Relaxed crystal structures

Mn2TiS6 (P-3m1), relaxed in r2SCAN+rVV10:
{"group": "P-3m1", "cell": {"a": 3.378, "c": 16.935}, "sites": [["Mn", "2c", 0, 0, 0.3349], ["Ti", "1a", 0, 0, 0], ["S", "2d", "1/3", "2/3", 0.0838], ["S", "2d", "1/3", "2/3", 0.4115], ["S", "2d", "1/3", "2/3", 0.7417]]}

BiMnO3 (R3c), relaxed in r2SCAN+rVV10:
{"group": "R3c", "cell": {"a": 5.537, "c": 13.664}, "sites": [["Bi", "6a", 0, 0, 0], ["Mn", "6a", 0, 0, 0.2212], ["O", "18b", 0.1113, 0.3498, 0.2931]]}

Tl2MnVCl6 (Fm-3m), relaxed in r2SCAN+rVV10:
{"group": "Fm-3m", "cell": {"a": 9.886}, "sites": [["Tl", "8c", 0.25, 0.25, 0.25], ["Mn", "4a", 0, 0, 0], ["V", "4b", 0.5, 0.5, 0.5], ["Cl", "24e", 0.2514, 0, 0]]}

Tl2MnVI6 (Fm-3m), relaxed in r2SCAN+rVV10:
{"group": "Fm-3m", "cell": {"a": 11.284}, "sites": [["Tl", "8c", 0.25, 0.25, 0.25], ["Mn", "4a", 0, 0, 0], ["V", "4b", 0.5, 0.5, 0.5], ["I", "24e", 0.2509, 0, 0]]}

BiMnCrS4 (P2/m), relaxed in r2SCAN+rVV10:
{"group": "P2/m", "cell": {"a": 7.288, "b": 3.736, "c": 6.265, "beta": 125.44}, "sites": [["Bi", "1a", 0, 0, 0], ["Mn", "1h", 0.5, 0.5, 0.5], ["Cr", "1f", 0, 0.5, 0.5], ["S", "2m", 0.2523, 0, 0.531], ["S", "2n", 0.2704, 0.5, 0.9964]]}

Mn2As2O7 (C2/m), relaxed in r2SCAN+rVV10:
{"group": "C2/m", "cell": {"a": 6.742, "b": 8.683, "c": 4.799, "beta": 102.54}, "sites": [["Mn", "4h", 0, 0.306, 0.5], ["As", "4i", 0.2323, 0, 0.906], ["O", "2a", 0, 0, 0], ["O", "4i", 0.3964, 0, 0.2238], ["O", "8j", 0.2357, 0.1611, 0.7141]]}
